Relaxed crystal structures

SrHo2Te4 (P2/m), relaxed in r2SCAN+rVV10:
{"group": "P2/m", "cell": {"a": 7.484, "b": 4.406, "c": 7.986, "beta": 107.69}, "sites": [["Sr", "1a", 0, 0, 0], ["Ho", "1f", 0, 0.5, 0.5], ["Ho", "1g", 0.5, 0, 0.5], ["Te", "2m", 0.2444, 0, 0.7265], ["Te", "2n", 0.2653, 0.5, 0.2684]]}

SrHo2O4 (Pnma), relaxed in r2SCAN+rVV10:
{"group": "Pnma", "cell": {"a": 9.961, "b": 3.379, "c": 11.807}, "sites": [["Sr", "4c", 0.7516, 0.25, 0.6501], ["Ho", "4c", 0.4238, 0.25, 0.1107], ["Ho", "4c", 0.4213, 0.25, 0.6113], ["O", "4c", 0.2123, 0.25, 0.1746], ["O", "4c", 0.1263, 0.25, 0.481], ["O", "4c", 0.5138, 0.25, 0.7833], ["O", "4c", 0.4265, 0.25, 0.4221]]}

SrAu2O4 (I41/a), relaxed in r2SCAN+rVV10:
{"group": "I4_1/a", "origin": 2, "cell": {"a": 6.166, "c": 10.173}, "sites": [["Sr", "4b", 0, 0.25, 0.625], ["Au", "8c", 0, 0, 0], ["O", "16f", 0.1498, 0.9674, 0.1737]]}

SrI2Br4 (I4/mcm), relaxed in r2SCAN+rVV10:
{"group": "I4/mcm", "cell": {"a": 7.764, "c": 16.812}, "sites": [["Sr", "4a", 0, 0, 0.25], ["I", "8h", 0.1836, 0.6836, 0], ["Br", "16l", 0.1789, 0.6789, 0.1617]]}

SrBr2Cl4 (Cmce), relaxed in r2SCAN+rVV10:
{"group": "Cmce", "cell": {"a": 10.237, "b": 15.377, "c": 9.954}, "sites": [["Sr", "8e", 0.25, 0.2174, 0.25], ["Br", "8d", 0.1865, 0, 0], ["Br", "8f", 0, 0.043, 0.6817], ["Cl", "8f", 0, 0.1166, 0.3069], ["Cl", "8f", 0, 0.1956, 0.6644], ["Cl", "16g", 0.1832, 0.155, 0.9758]]}

SrI2Br4 (I41/a), relaxed in r2SCAN+rVV10:
{"group": "I4_1/a", "origin": 2, "cell": {"a": 9.303, "c": 11.409}, "sites": [["Sr", "4b", 0, 0.25, 0.625], ["I", "8c", 0, 0, 0], ["Br", "16f", 0.1724, 0.8441, 0.1463]]}

SrAg2F4 (I4/mcm), relaxed in r2SCAN+rVV10:
{"group": "I4/mcm", "cell": {"a": 5.724, "c": 13.601}, "sites": [["Sr", "4a", 0, 0, 0.25], ["Ag", "8h", 0.1834, 0.6834, 0], ["F", "16l", 0.1917, 0.6917, 0.1503]]}

SrAg2F4 (R-3m), relaxed in r2SCAN+rVV10:
{"group": "R-3m", "cell": {"a": 4.121, "c": 23.598}, "sites": [["Sr", "3a", 0, 0, 0], ["Ag", "6c", 0, 0, 0.2031], ["F", "6c", 0, 0, 0.1054], ["F", "6c", 0, 0, 0.3002]]}

SrAg2F4 (I4/mmm), relaxed in r2SCAN+rVV10:
{"group": "I4/mmm", "cell": {"a": 4.075, "c": 12.208}, "sites": [["Sr", "2a", 0, 0, 0], ["Ag", "4e", 0, 0, 0.275], ["F", "8g", 0, 0.5, 0.1188]]}

SrAg2F4 (I4/mmm), relaxed in r2SCAN+rVV10:
{"group": "I4/mmm", "cell": {"a": 4.103, "c": 35.783}, "sites": [["Sr", "2a", 0, 0, 0], ["Sr", "4e", 0, 0, 0.4201], ["Ag", "4e", 0, 0, 0.1587], ["Ag", "4e", 0, 0, 0.2456], ["Ag", "4e", 0, 0, 0.3294], ["F", "8g", 0, 0.5, 0.04], ["F", "8g", 0, 0.5, 0.1207], ["F", "8g", 0, 0.5, 0.2074]]}

SrAg2F4 (P4/nmm), relaxed in r2SCAN+rVV10:
{"group": "P4/nmm", "origin": 2, "cell": {"a": 4.095, "c": 12.009}, "sites": [["Sr", "2c", 0.25, 0.25, 0.1188], ["Ag", "2c", 0.25, 0.25, 0.3917], ["Ag", "2c", 0.25, 0.25, 0.648], ["F", "2a", 0.75, 0.25, 0], ["F", "4f", 0.75, 0.25, 0.2403], ["F", "2b", 0.75, 0.25, 0.5]]}

SrAg2F4 (I4/mmm), relaxed in r2SCAN+rVV10:
{"group": "I4/mmm", "cell": {"a": 4.076, "c": 24.133}, "sites": [["Sr", "4e", 0, 0, 0.1907], ["Ag", "4e", 0, 0, 0.0593], ["Ag", "4e", 0, 0, 0.431], ["F", "4c", 0, 0.5, 0], ["F", "8g", 0, 0.5, 0.1294], ["F", "4d", 0, 0.5, 0.25]]}

SrAg2F4 (P4/mmm), relaxed in r2SCAN+rVV10:
{"group": "P4/mmm", "cell": {"a": 4.094, "c": 24.027}, "sites": [["Sr", "1a", 0, 0, 0], ["Sr", "1b", 0, 0, 0.5], ["Sr", "2h", 0.5, 0.5, 0.3809], ["Ag", "2g", 0, 0, 0.1362], ["Ag", "2g", 0, 0, 0.2643], ["Ag", "2h", 0.5, 0.5, 0.1162], ["Ag", "2h", 0.5, 0.5, 0.2445], ["F", "4i", 0, 0.5, 0.0605], ["F", "4i", 0, 0.5, 0.1903], ["F", "4i", 0, 0.5, 0.3201], ["F", "4i", 0, 0.5, 0.4403]]}

SrAg2F4 (I4/mmm), relaxed in r2SCAN:
{"group": "I4/mmm", "cell": {"a": 4.13, "c": 36.002}, "sites": [["Sr", "2a", 0, 0, 0], ["Sr", "4e", 0, 0, 0.4203], ["Ag", "4e", 0, 0, 0.1577], ["Ag", "4e", 0, 0, 0.2449], ["Ag", "4e", 0, 0, 0.3288], ["F", "8g", 0, 0.5, 0.0399], ["F", "8g", 0, 0.5, 0.1204], ["F", "8g", 0, 0.5, 0.2073]]}
